Relaxed point defects in CdSe2Mg2Te (P3m1)

Each is one defect in a periodic cell, named by the atoms that it adds and removes. Nearby atoms may have rearranged, and its site needn't be the most stable one. Unless it was free, the lattice is the bulk crystal's, which may come from another functional.

One Se vacancy (Cd9Mg18Se17Te9, charge -2), loosely relaxed in r2SCAN+rVV10:
53
Lattice="-13.0086 0 0 -6.5043 -11.2658 0 -6.5043 3.7553 10.6474" pbc="T T T"
Cd -8.741 -0.004 0.006
Cd -4.267 -0.003 0.004
Cd -19.509 -10.701 1.093
Se -13.006 -7.611 2.616
Se -17.256 -7.459 2.601
Se -8.756 -7.46 2.604
Se -15.179 -3.86 2.584
Se -10.831 -3.857 2.585
Se -6.501 -3.719 2.632
Se -8.833 -0.093 2.657
Se -4.175 -0.093 2.656
Mg -19.509 -8.712 3.053
Mg -13.005 -5.067 3.327
Mg -17.341 -4.993 3.346
Mg -8.669 -4.992 3.345
Mg -14.581 -1.391 3.339
Mg -11.438 -1.389 3.338
Mg -6.503 -1.171 3.342
Mg -15.186 -8.851 3.359
Mg -10.829 -8.853 3.359
Se -19.511 -8.825 5.728
Se -17.367 -5.011 5.935
Se -13.007 -5.029 5.922
Se -8.646 -5.01 5.934
Se -15.199 -1.267 5.919
Se -10.818 -1.267 5.917
Se -15.171 -8.762 5.955
Se -10.842 -8.764 5.953
Se -6.504 -1.155 5.955
Mg -19.511 -6.338 6.635
Mg -13.009 -2.49 6.614
Mg -15.162 1.23 6.642
Mg -10.852 1.231 6.641
Mg -15.191 -6.252 6.744
Mg -10.822 -6.253 6.74
Mg -17.373 -2.484 6.656
Mg -8.645 -2.483 6.656
Mg -6.503 1.331 6.911
Te -19.513 -6.338 9.443
Te -21.65 -2.47 9.441
Te -17.379 -2.468 9.441
Te -13.009 -2.531 9.441
Te -15.172 1.233 9.433
Te -10.837 1.233 9.433
Te -23.959 -6.332 9.51
Te -15.067 -6.327 9.516
Te -19.509 1.685 9.732
Cd -23.811 -3.811 10.58
Cd -19.513 -3.817 10.603
Cd -15.216 -3.805 10.583
Cd -13.003 -0.03 10.617
Cd -21.561 0.063 10.578
Cd -17.454 0.065 10.579

One Se vacancy (Cd9Mg18Se17Te9, charge -1, atomic moments summing to 0.3 μB), loosely relaxed in r2SCAN+rVV10:
53
Lattice="-13.0086 0 0 -6.5043 -11.2658 0 -6.5043 3.7553 10.6474" pbc="T T T"
Cd -13.007 0.304 1.136
Se -13.007 -7.576 2.589
Se -17.276 -7.468 2.606
Se -8.737 -7.469 2.608
Se -15.163 -3.823 2.589
Se -10.851 -3.82 2.59
Se -8.767 -0.052 2.627
Se -4.24 -0.052 2.627
Se -6.503 -3.736 2.658
Mg -19.509 -8.735 3.087
Mg -14.918 -1.306 3.243
Mg -11.099 -1.303 3.243
Mg -15.175 -8.803 3.373
Mg -10.84 -8.804 3.372
Mg -13.007 -5.065 3.359
Mg -17.326 -4.998 3.37
Mg -8.687 -4.997 3.37
Mg -6.504 -1.206 3.365
Se -19.511 -8.812 5.735
Se -15.147 -1.252 5.848
Se -10.869 -1.251 5.847
Se -15.167 -8.762 5.966
Se -10.846 -8.763 5.965
Se -17.331 -5.016 5.956
Se -13.007 -5.035 5.951
Se -8.682 -5.015 5.955
Se -6.503 -1.176 5.959
Mg -19.511 -6.312 6.609
Mg -17.339 -2.481 6.626
Mg -8.677 -2.481 6.627
Mg -15.156 1.244 6.636
Mg -10.858 1.244 6.637
Mg -13.008 -2.512 6.663
Mg -15.168 -6.269 6.811
Mg -10.845 -6.27 6.807
Mg -6.503 1.313 6.888
Te -19.513 -6.314 9.408
Te -21.662 -2.477 9.413
Te -17.363 -2.475 9.413
Te -15.171 1.227 9.429
Te -10.841 1.227 9.43
Te -13.006 -2.52 9.462
Te -24.007 -6.356 9.608
Te -15.019 -6.35 9.614
Te -19.509 1.626 9.713
Cd -21.725 -7.51 10.603
Cd -17.299 -7.511 10.603
Cd -23.8 -3.801 10.588
Cd -19.511 -3.8 10.571
Cd -15.221 -3.794 10.59
Cd -21.579 0.038 10.57
Cd -17.438 0.04 10.57
Cd -13.006 -0.016 10.643

One Te vacancy (Cd9Mg18Se18Te8, charge +2), loosely relaxed in r2SCAN+rVV10:
53
Lattice="-13.0086 0 0 -6.5043 -11.2658 0 -6.5043 3.7553 10.6474" pbc="T T T"
Cd -17.343 -7.564 0.089
Cd -12.968 0.032 0.093
Cd -8.717 0.032 0.094
Cd -10.843 -10.835 0.183
Cd -14.777 -3.99 0.176
Cd -6.903 -3.984 0.177
Se -12.987 -7.506 2.586
Se -8.688 -7.507 2.586
Se -10.839 -3.781 2.584
Se -17.342 -7.537 2.699
Se -15.17 -3.765 2.704
Se -6.507 -3.764 2.705
Se -12.989 0.005 2.702
Se -8.688 0.005 2.702
Se -4.334 -0.008 2.71
Mg -19.563 -8.736 3.343
Mg -15.12 -8.736 3.344
Mg -10.838 -1.32 3.346
Mg -10.838 -8.728 3.406
Mg -17.343 -5.043 3.383
Mg -12.969 -5.034 3.406
Mg -8.708 -5.034 3.405
Mg -15.146 -1.246 3.385
Mg -6.53 -1.245 3.387
Se -19.528 -8.755 5.934
Se -15.155 -8.754 5.934
Se -17.343 -5 5.945
Se -15.18 -1.258 5.948
Se -10.838 -1.278 5.938
Se -6.497 -1.258 5.949
Se -10.838 -8.761 5.971
Se -13.001 -5.015 5.972
Se -8.676 -5.015 5.97
Mg -10.837 1.249 6.125
Mg -19.496 -6.243 6.647
Mg -15.19 -6.241 6.649
Mg -10.839 -6.264 6.707
Mg -17.343 -2.504 6.68
Mg -13.031 -2.505 6.656
Mg -8.646 -2.506 6.655
Mg -15.183 1.227 6.654
Mg -6.492 1.228 6.656
Te -19.542 -6.342 9.447
Te -15.151 -6.341 9.448
Te -23.852 -6.259 9.491
Te -21.757 -2.503 9.455
Te -17.344 -2.494 9.457
Te -12.926 -2.499 9.455
Te -19.568 1.33 9.457
Te -15.125 1.331 9.456
Cd -19.524 -3.78 10.575
Cd -15.159 -3.777 10.575
Cd -17.347 0.037 10.571

One Te vacancy (Cd9Mg18Se18Te8, charge -2), relaxed in r2SCAN+rVV10:
53
Lattice="-13.0086 0 0 -6.5043 -11.2658 0 -6.5043 3.7553 10.6474" pbc="T T T"
Cd -5.734 -3.526 0.061
Cd -2.946 -3.526 0.053
Se -4.335 -0.016 2.546
Se -17.342 -7.489 2.617
Se -12.958 -7.482 2.621
Se -8.718 -7.485 2.621
Se -10.838 -3.703 2.642
Se -15.168 -3.732 2.726
Se -6.514 -3.732 2.732
Se -13.017 0.015 2.655
Se -8.662 0.015 2.654
Mg -19.547 -8.725 3.31
Mg -15.137 -8.726 3.308
Mg -10.839 -8.873 3.38
Mg -17.344 -4.97 3.42
Mg -13.007 -4.975 3.383
Mg -8.672 -4.98 3.385
Mg -15.253 -1.205 3.394
Mg -10.839 -1.2 3.413
Mg -6.426 -1.204 3.395
Se -19.595 -8.705 5.87
Se -15.087 -8.706 5.867
Se -10.839 -8.771 6.008
Se -17.343 -5.028 6.007
Se -12.98 -4.965 5.985
Se -8.697 -4.968 5.988
Se -15.166 -1.224 5.992
Se -6.511 -1.224 5.993
Se -10.838 -1.144 6.01
Mg -10.839 -6.256 6.733
Mg -17.342 -2.499 6.69
Mg -10.836 1.437 6.697
Mg -19.544 -6.25 6.797
Mg -15.14 -6.25 6.792
Mg -12.988 -2.456 6.774
Mg -8.688 -2.458 6.771
Mg -15.158 1.271 6.803
Mg -6.519 1.27 6.805
Cd -10.842 2.576 9.187
Te -23.85 -6.345 9.523
Te -17.342 -2.47 9.472
Te -19.337 -6.405 9.566
Te -15.354 -6.408 9.558
Te -21.687 -2.372 9.558
Te -12.998 -2.374 9.561
Te -19.791 1.117 9.615
Te -14.897 1.125 9.613
Cd -19.512 -3.826 10.592
Cd -15.17 -3.833 10.589
Cd -10.836 -3.777 10.575
Cd -17.342 0.086 10.595
Cd -15.095 3.701 10.627
Cd -6.588 3.698 10.628

One Te vacancy (Cd9Mg18Se18Te8, charge +1, atomic moments summing to 0.4 μB), relaxed in r2SCAN+rVV10:
53
Lattice="-13.0086 0 0 -6.5043 -11.2658 0 -6.5043 3.7553 10.6474" pbc="T T T"
Cd -17.343 -7.539 0.012
Cd -6.239 -3.609 0.017
Cd -2.435 -3.61 0.015
Cd -4.339 -0.24 0.026
Cd -12.987 -0.003 0.031
Cd -8.698 -0.002 0.027
Se -12.995 -7.51 2.617
Se -8.68 -7.51 2.616
Se -10.838 -3.773 2.611
Se -17.342 -7.526 2.661
Se -15.207 -3.744 2.654
Se -6.469 -3.744 2.655
Se -12.996 -0.001 2.673
Se -8.68 -0.001 2.67
Se -4.334 -0.046 2.657
Mg -19.538 -8.748 3.344
Mg -15.146 -8.749 3.344
Mg -8.663 -5.007 3.35
Mg -10.837 -1.295 3.35
Mg -10.838 -8.776 3.355
Mg -17.342 -5.024 3.407
Mg -13.013 -5.007 3.351
Mg -15.163 -1.256 3.407
Mg -6.514 -1.255 3.407
Se -19.525 -8.758 5.947
Se -15.16 -8.757 5.947
Se -10.838 -8.78 5.946
Se -13.014 -5.007 5.945
Se -8.663 -5.007 5.944
Se -17.342 -5.019 5.975
Se -15.169 -1.253 5.975
Se -10.838 -1.275 5.952
Se -6.507 -1.252 5.975
Mg -10.838 1.247 6.236
Mg -10.839 -6.266 6.666
Mg -19.509 -6.248 6.71
Mg -15.177 -6.248 6.713
Mg -17.343 -2.508 6.677
Mg -13.021 -2.513 6.718
Mg -8.655 -2.513 6.717
Mg -15.184 1.238 6.717
Mg -6.493 1.239 6.718
Te -23.852 -6.269 9.46
Te -19.46 -6.35 9.511
Te -15.233 -6.35 9.513
Te -17.344 -2.507 9.454
Te -21.723 -2.399 9.516
Te -12.963 -2.398 9.516
Te -19.634 1.234 9.521
Te -15.056 1.235 9.52
Cd -19.522 -3.765 10.611
Cd -15.164 -3.763 10.61
Cd -17.345 0.011 10.601

One Mg vacancy (Cd9Mg17Se18Te9, charge -2), loosely relaxed in r2SCAN+rVV10:
53
Lattice="-13.0086 0 0 -6.5043 -11.2658 0 -6.5043 3.7553 10.6474" pbc="T T T"
Se -17.343 -7.514 2.638
Se -13.004 -7.51 2.633
Se -8.671 -7.511 2.631
Se -15.182 -3.754 2.638
Se -10.838 -3.761 2.632
Se -6.496 -3.754 2.638
Se -13.005 -0.003 2.639
Se -8.671 0 2.64
Se -4.335 -0.008 2.634
Mg -10.838 -8.76 3.372
Mg -17.344 -5.022 3.393
Mg -13.004 -5.009 3.376
Mg -8.673 -5.011 3.375
Mg -15.166 -1.247 3.391
Mg -6.512 -1.247 3.391
Mg -19.51 -8.766 3.47
Mg -15.175 -8.763 3.471
Mg -10.837 -1.254 3.468
Se -10.839 -8.766 5.946
Se -13.012 -4.999 5.949
Se -8.665 -5.001 5.948
Se -19.543 -8.746 5.969
Se -15.142 -8.744 5.969
Se -17.344 -5.014 5.961
Se -10.837 -1.282 5.965
Se -15.17 -1.247 5.96
Se -6.505 -1.248 5.96
Mg -19.533 -6.33 6.677
Mg -15.153 -6.328 6.677
Mg -10.839 -6.254 6.673
Mg -17.342 -2.504 6.668
Mg -12.933 -2.48 6.676
Mg -8.742 -2.482 6.676
Mg -15.127 1.306 6.676
Mg -6.551 1.305 6.677
Te -10.843 1.257 9.176
Te -23.853 -6.253 9.472
Te -19.491 -6.262 9.494
Te -15.205 -6.264 9.493
Te -21.673 -2.462 9.494
Te -17.343 -2.507 9.457
Te -13.016 -2.458 9.493
Te -19.532 1.23 9.494
Te -15.159 1.234 9.494
Cd -19.524 -3.758 10.638
Cd -15.161 -3.76 10.636
Cd -10.841 -3.736 10.637
Cd -17.344 -0.001 10.637
Cd -12.849 0.102 10.617
Cd -8.836 0.098 10.618
Cd -10.844 3.572 10.611
Cd -15.168 3.746 10.64
Cd -6.52 3.742 10.639

One Cd vacancy (Cd8Mg18Se18Te9, charge -2), loosely relaxed in r2SCAN+rVV10:
53
Lattice="-13.0086 0 0 -6.5043 -11.2658 0 -6.5043 3.7553 10.6474" pbc="T T T"
Cd -6.503 -3.78 0.002
Se -13.012 -0.002 2.547
Se -17.347 -7.518 2.614
Se -13.012 -7.51 2.635
Se -8.677 -7.517 2.616
Se -15.175 -3.752 2.613
Se -10.849 -3.753 2.613
Se -8.678 -0.002 2.619
Se -4.339 -0.003 2.619
Se -6.508 -3.754 2.663
Mg -19.516 -8.858 3.321
Mg -17.323 -5.022 3.345
Mg -8.701 -5.021 3.348
Mg -15.098 -1.207 3.323
Mg -10.927 -1.207 3.323
Mg -15.189 -8.77 3.379
Mg -10.835 -8.771 3.379
Mg -13.012 -4.992 3.381
Mg -6.509 -1.224 3.368
Se -19.515 -8.748 5.926
Se -17.345 -5.004 5.936
Se -8.681 -5.005 5.939
Se -15.19 -1.259 5.929
Se -10.834 -1.258 5.93
Se -15.178 -8.76 5.957
Se -10.844 -8.76 5.956
Se -13.012 -5.012 5.96
Se -6.508 -1.23 5.96
Mg -19.516 -6.25 6.69
Mg -17.355 -2.502 6.703
Mg -13.012 -2.502 6.7
Mg -8.67 -2.502 6.704
Mg -15.176 1.251 6.696
Mg -10.846 1.252 6.696
Mg -15.196 -6.251 6.833
Mg -10.829 -6.254 6.837
Mg -6.507 1.259 6.865
Te -19.521 -6.267 9.474
Te -21.697 -2.471 9.49
Te -17.335 -2.474 9.489
Te -13.01 -2.527 9.487
Te -15.171 1.237 9.481
Te -10.847 1.242 9.481
Te -24.084 -6.413 9.565
Te -14.96 -6.404 9.56
Te -19.513 1.614 9.593
Cd -21.793 -7.46 10.576
Cd -17.247 -7.456 10.576
Cd -23.833 -3.911 10.569
Cd -15.194 -3.905 10.573
Cd -19.516 -3.75 10.618
Cd -21.534 0.093 10.567
Cd -17.492 0.09 10.566

One Cd vacancy (Cd8Mg18Se18Te9, charge -1, atomic moments summing to 0.6 μB), loosely relaxed in r2SCAN+rVV10:
53
Lattice="-13.0086 0 0 -6.5043 -11.2658 0 -6.5043 3.7553 10.6474" pbc="T T T"
Cd -6.512 -3.756 0.035
Se -13.013 0.005 2.52
Se -17.35 -7.519 2.62
Se -13.012 -7.51 2.644
Se -8.674 -7.519 2.622
Se -15.173 -3.749 2.607
Se -10.851 -3.749 2.61
Se -8.684 -0.001 2.63
Se -4.331 -0.001 2.632
Se -6.508 -3.75 2.677
Mg -19.515 -8.863 3.326
Mg -17.319 -5.02 3.349
Mg -15.085 -1.207 3.325
Mg -10.939 -1.205 3.323
Mg -15.189 -8.766 3.379
Mg -10.836 -8.766 3.38
Mg -13.013 -4.99 3.371
Mg -8.704 -5.019 3.352
Mg -6.508 -1.222 3.379
Se -19.516 -8.751 5.93
Se -17.336 -5.013 5.945
Se -8.686 -5.012 5.946
Se -15.189 -1.256 5.929
Se -10.835 -1.256 5.928
Se -15.177 -8.765 5.956
Se -10.848 -8.763 5.958
Se -13.011 -4.998 5.951
Se -6.507 -1.233 5.97
Mg -19.516 -6.256 6.675
Mg -17.35 -2.504 6.688
Mg -13.012 -2.489 6.684
Mg -8.674 -2.503 6.689
Mg -15.178 1.252 6.674
Mg -10.849 1.251 6.676
Mg -15.172 -6.26 6.767
Mg -10.849 -6.257 6.776
Mg -6.509 1.256 6.845
Te -24.114 -6.385 9.545
Te -14.926 -6.39 9.543
Te -19.514 -6.291 9.493
Te -21.694 -2.497 9.489
Te -17.334 -2.499 9.49
Te -13.01 -2.484 9.481
Te -15.199 1.241 9.476
Te -10.833 1.233 9.479
Te -19.519 1.651 9.588
Cd -21.804 -7.493 10.617
Cd -17.231 -7.505 10.62
Cd -23.862 -3.872 10.597
Cd -15.157 -3.869 10.602
Cd -19.515 -3.765 10.644
Cd -21.521 0.062 10.576
Cd -17.508 0.063 10.581

One interstitial Se atom (Cd9Mg18Se19Te9, charge -2), relaxed in r2SCAN+rVV10:
55
Lattice="-13.0086 0 0 -6.5043 -11.2658 0 -6.5043 3.7553 10.6474" pbc="T T T"
Cd -13.015 -7.506 0.099
Cd -8.664 -7.504 0.1
Cd -10.841 -3.754 0.102
Se -17.342 -7.204 2.459
Se -13.263 -0.144 2.459
Se -8.408 -0.141 2.457
Se -15.148 -3.767 2.625
Se -6.53 -3.769 2.624
Se -4.332 0.03 2.619
Se -13.038 -7.529 2.716
Se -8.638 -7.529 2.717
Se -10.838 -3.713 2.718
Mg -17.343 -4.898 3.336
Mg -15.263 -1.3 3.335
Mg -6.411 -1.301 3.332
Mg -15.284 -8.824 3.448
Mg -10.838 -8.749 3.375
Mg -12.993 -5.012 3.374
Mg -8.684 -5.014 3.374
Mg -19.4 -8.827 3.453
Mg -10.836 -1.12 3.453
Se -10.836 1.256 4.111
Se -10.84 -8.754 5.939
Se -17.343 -4.973 5.928
Se -13.001 -5.011 5.938
Se -8.678 -5.014 5.938
Se -15.208 -1.272 5.927
Se -6.466 -1.274 5.925
Se -19.718 -8.65 6.129
Se -14.967 -8.649 6.135
Se -10.835 -1.493 6.128
Mg -10.829 1.247 6.562
Mg -10.84 -6.258 6.719
Mg -19.53 -6.207 6.692
Mg -15.157 -6.206 6.695
Mg -17.342 -2.508 6.745
Mg -13.046 -2.545 6.692
Mg -8.627 -2.549 6.691
Mg -15.234 1.238 6.697
Mg -6.443 1.235 6.697
Te -10.844 1.264 9.425
Te -23.847 -6.266 9.491
Te -19.473 -6.181 9.454
Te -15.212 -6.181 9.458
Te -21.61 -2.498 9.455
Te -17.344 -2.502 9.544
Te -13.076 -2.498 9.456
Te -19.483 1.176 9.46
Te -15.209 1.177 9.46
Cd -10.838 -3.692 10.546
Cd -15.101 3.709 10.538
Cd -6.574 3.707 10.54
Cd -17.343 -7.516 10.625
Cd -12.99 0.002 10.632
Cd -8.697 0.004 10.633

One interstitial Se atom (Cd9Mg18Se19Te9, charge -1, atomic moments summing to 0.6 μB), loosely relaxed in r2SCAN+rVV10:
55
Lattice="-13.0086 0 0 -6.5043 -11.2658 0 -6.5043 3.7553 10.6474" pbc="T T T"
Cd -10.807 -3.738 0.039
Cd -12.998 -7.536 0.059
Cd -8.676 -7.503 0.104
Se -17.367 -7.179 2.531
Se -13.345 -0.13 2.519
Se -8.491 -0.016 2.516
Se -15.173 -3.755 2.632
Se -6.565 -3.695 2.624
Se -4.416 0.031 2.61
Se -12.995 -7.497 2.684
Se -8.618 -7.54 2.716
Se -10.84 -3.765 2.671
Mg -19.367 -8.839 3.313
Mg -10.821 -8.751 3.383
Mg -13.014 -5.001 3.374
Mg -8.67 -5.027 3.38
Mg -17.387 -4.833 3.362
Mg -15.364 -1.3 3.373
Mg -6.482 -1.253 3.426
Mg -15.243 -8.6 3.469
Mg -11.071 -1.306 3.496
Se -10.682 1.114 3.943
Se -8.637 -5.081 5.946
Se -17.34 -4.966 5.942
Se -12.996 -5.022 5.941
Se -19.492 -8.781 5.97
Se -10.767 -8.763 5.951
Se -15.211 -1.28 5.954
Se -6.499 -1.258 5.988
Se -14.956 -8.638 6.099
Se -10.849 -1.544 6.124
Mg -10.671 1.135 6.501
Mg -19.468 -6.303 6.653
Mg -10.832 -6.267 6.718
Mg -15.16 -6.19 6.721
Mg -13.075 -2.573 6.747
Mg -8.626 -2.615 6.718
Mg -15.121 1.234 6.666
Mg -6.4 1.263 6.711
Mg -17.356 -2.501 6.759
Te -19.507 -6.234 9.431
Te -10.813 1.241 9.368
Te -15.178 1.268 9.448
Te -23.914 -6.211 9.504
Te -15.241 -6.19 9.482
Te -21.616 -2.498 9.482
Te -17.34 -2.496 9.539
Te -13.08 -2.464 9.507
Te -19.479 1.213 9.476
Cd -21.7 -7.475 10.56
Cd -10.84 -3.655 10.592
Cd -8.687 0.019 10.641
Cd -12.978 0.062 10.626
Cd -10.869 3.708 10.609
Cd -6.599 3.724 10.583

One interstitial Te atom (Cd9Mg18Se18Te10, charge -2), loosely relaxed in r2SCAN+rVV10:
55
Lattice="-13.0086 0 0 -6.5043 -11.2658 0 -6.5043 3.7553 10.6474" pbc="T T T"
Cd -8.608 -7.56 0.025
Cd -4.398 -7.555 0.026
Cd -10.835 -3.697 0.03
Cd -2.173 -3.696 0.031
Cd -8.729 -0.023 0.026
Cd -4.27 -0.025 0.027
Cd -13.008 -7.497 0.319
Se -13.007 -0.005 1.893
Se -6.503 -3.76 2.581
Se -17.386 -7.538 2.669
Se -8.63 -7.539 2.669
Se -15.177 -3.708 2.674
Se -10.838 -3.708 2.674
Se -8.712 -0.025 2.671
Se -4.294 -0.024 2.671
Se -13.009 -7.507 2.911
Mg -6.503 -1.275 3.349
Mg -15.236 -8.798 3.4
Mg -10.782 -8.797 3.4
Mg -17.361 -5.001 3.356
Mg -8.653 -5.001 3.354
Mg -13.008 -4.935 3.405
Mg -19.513 -8.933 3.48
Mg -15.03 -1.166 3.481
Mg -10.985 -1.167 3.481
Te -13.007 -0.001 5.061
Se -17.379 -4.99 5.91
Se -8.635 -4.99 5.908
Se -6.503 -1.297 5.903
Se -15.224 -8.791 5.954
Se -10.793 -8.79 5.954
Se -13.007 -4.945 5.958
Se -19.514 -8.294 6.168
Se -15.579 -1.479 6.168
Se -10.437 -1.481 6.169
Mg -15.207 -6.239 6.547
Mg -10.807 -6.237 6.546
Mg -6.504 1.209 6.544
Mg -13.009 -2.352 6.608
Mg -15.047 1.182 6.608
Mg -10.971 1.182 6.608
Mg -19.512 -5.994 6.915
Mg -17.571 -2.637 6.905
Mg -8.444 -2.638 6.903
Te -23.728 -6.188 9.281
Te -15.288 -6.192 9.283
Te -19.513 1.08 9.282
Te -13.009 -2.501 9.437
Te -15.184 1.264 9.442
Te -10.836 1.263 9.441
Te -19.508 -6.189 9.703
Te -21.637 -2.536 9.691
Te -17.386 -2.537 9.692
Cd -13 -7.543 10.007
Cd -13.009 0.003 10.585

One interstitial Te atom (Cd9Mg18Se18Te10, charge -1, atomic moments summing to 0.6 μB), loosely relaxed in r2SCAN+rVV10:
55
Lattice="-13.0086 0 0 -6.5043 -11.2658 0 -6.5043 3.7553 10.6474" pbc="T T T"
Cd -8.593 -7.529 0.031
Cd -4.411 -7.518 0.034
Cd -10.808 -3.714 0.045
Cd -2.202 -3.71 0.043
Cd -8.71 -0.036 0.039
Cd -4.279 -0.039 0.036
Cd -13.011 -7.496 0.305
Se -12.991 -0.059 1.835
Se -6.504 -3.758 2.592
Se -17.365 -7.515 2.676
Se -8.651 -7.517 2.675
Se -15.187 -3.747 2.684
Se -10.831 -3.748 2.685
Se -8.683 -0.015 2.682
Se -4.322 -0.016 2.68
Se -13.009 -7.51 2.898
Mg -15.22 -8.788 3.414
Mg -10.797 -8.788 3.412
Mg -17.375 -4.996 3.384
Mg -13.009 -4.959 3.418
Mg -8.642 -4.996 3.38
Mg -6.503 -1.283 3.374
Mg -10.858 -1.246 3.442
Mg -19.512 -8.761 3.467
Mg -15.167 -1.252 3.454
Te -13.021 0.032 4.686
Se -17.389 -4.988 5.942
Se -8.626 -4.987 5.938
Se -6.504 -1.303 5.932
Se -15.215 -8.782 5.968
Se -10.807 -8.78 5.967
Se -13.009 -4.953 5.97
Se -19.515 -8.403 6.218
Se -15.485 -1.428 6.187
Se -10.536 -1.426 6.17
Mg -15.212 -6.233 6.581
Mg -10.804 -6.23 6.575
Mg -13.009 -2.38 6.588
Mg -15.092 1.203 6.614
Mg -10.933 1.2 6.607
Mg -6.506 1.206 6.573
Mg -19.513 -6.046 6.938
Mg -17.525 -2.609 6.915
Mg -8.498 -2.606 6.906
Te -23.711 -6.168 9.322
Te -15.282 -6.187 9.329
Te -19.513 1.042 9.318
Te -13.009 -2.483 9.422
Te -15.186 1.265 9.446
Te -10.835 1.263 9.44
Te -19.504 -6.196 9.712
Te -21.642 -2.536 9.686
Te -17.38 -2.54 9.693
Cd -12.984 -7.563 9.858
Cd -13.009 0.01 10.598

One interstitial Cd atom (Cd10Mg18Se18Te9, charge +2), relaxed in r2SCAN+rVV10:
55
Lattice="-13.0086 0 0 -6.5043 -11.2658 0 -6.5043 3.7553 10.6474" pbc="T T T"
Cd -15.171 -11.202 0.065
Cd -17.348 -7.532 0.066
Cd -13.005 -7.546 0.065
Cd -8.676 -7.224 0.129
Cd -15.172 -3.915 0.052
Cd -10.613 -3.851 0.144
Cd -6.741 -3.844 0.141
Cd -12.925 0.016 0.051
Cd -4.4 0.01 0.053
Se -17.351 -7.514 2.695
Se -13.006 -7.517 2.695
Se -8.674 -7.5 2.705
Se -15.177 -3.762 2.661
Se -10.831 -3.758 2.719
Se -6.517 -3.758 2.717
Se -13.018 -0.014 2.662
Se -8.672 0.014 2.695
Se -4.326 -0.015 2.663
Mg -15.179 -8.752 3.309
Mg -19.517 -8.777 3.38
Mg -10.839 -8.777 3.38
Mg -17.342 -5.007 3.386
Mg -13.015 -5.01 3.386
Mg -15.176 -1.266 3.392
Mg -10.842 -1.243 3.385
Mg -6.503 -1.243 3.385
Mg -8.674 -5.011 3.473
Se -19.537 -8.759 5.95
Se -10.821 -8.758 5.951
Se -15.181 -8.746 6.002
Se -17.369 -4.985 5.957
Se -12.987 -4.986 5.957
Se -8.674 -5.016 6.016
Se -15.178 -1.255 5.962
Se -10.839 -1.276 5.953
Se -6.509 -1.274 5.953
Mg -10.95 1.188 6.638
Mg -6.402 1.191 6.636
Mg -19.517 -6.263 6.694
Mg -10.839 -6.262 6.696
Mg -15.179 -6.107 6.654
Mg -17.339 -2.489 6.68
Mg -13.017 -2.491 6.681
Mg -8.674 -2.515 6.698
Mg -15.18 1.235 6.681
Cd -8.677 2.538 8.712
Te -19.505 -6.26 9.477
Te -23.841 -6.248 9.479
Te -15.169 -6.075 9.53
Te -21.679 -2.588 9.479
Te -17.388 -2.489 9.483
Te -12.971 -2.484 9.484
Te -19.411 1.149 9.505
Te -10.945 1.14 9.507
Te -15.185 1.331 9.481

Se in place of one Mg atom (Cd9Mg17Se19Te9, charge -2), loosely relaxed in r2SCAN+rVV10:
54
Lattice="-13.0086 0 0 -6.5043 -11.2658 0 -6.5043 3.7553 10.6474" pbc="T T T"
Cd -15.216 -11.247 0.042
Cd -6.425 -3.716 0.027
Cd -2.408 -3.741 0.026
Cd -0.047 -0.024 0.01
Cd -10.808 -3.827 0.112
Se -17.413 -7.45 2.512
Se -13.1 -7.504 2.59
Se -8.756 -7.541 2.615
Se -4.402 -0.015 2.649
Se -10.882 -3.776 2.729
Se -6.586 -3.754 2.678
Se -15.243 -3.738 2.677
Se -13.045 0.021 2.661
Se -8.734 0.021 2.692
Mg -10.948 -8.771 3.39
Mg -19.537 -8.714 3.384
Mg -8.728 -5.054 3.405
Mg -17.417 -5.004 3.381
Mg -13.077 -5.031 3.396
Mg -15.216 -1.223 3.392
Mg -6.57 -1.237 3.414
Mg -10.887 -1.245 3.504
Mg -15.349 -8.75 3.569
Se -19.498 -8.662 5.91
Se -16.542 -8.741 5.937
Se -14.027 -8.619 5.851
Se -17.4 -4.979 5.946
Se -10.661 -8.823 5.968
Se -8.76 -5.056 5.971
Se -13.129 -5.027 5.964
Se -6.495 -1.399 5.979
Se -10.881 -1.312 5.999
Se -15.171 -1.246 5.959
Mg -15.338 -6.469 6.643
Mg -10.962 -6.312 6.674
Mg -19.568 -6.247 6.698
Mg -17.3 -2.545 6.684
Mg -12.972 -2.542 6.654
Mg -8.796 -2.544 6.666
Mg -14.981 1.248 6.739
Mg -6.108 0.938 6.959
Te -10.909 1.187 9.255
Te -15.258 -6.36 9.465
Te -23.907 -6.281 9.464
Te -19.532 -6.272 9.501
Te -21.7 -2.487 9.45
Te -17.352 -2.519 9.464
Te -13.115 -2.477 9.456
Te -15.201 1.248 9.543
Te -19.542 1.144 9.677
Cd -10.908 -3.72 10.533
Cd -15.204 -3.855 10.618
Cd -19.55 -3.749 10.623
Cd -10.907 3.538 10.629
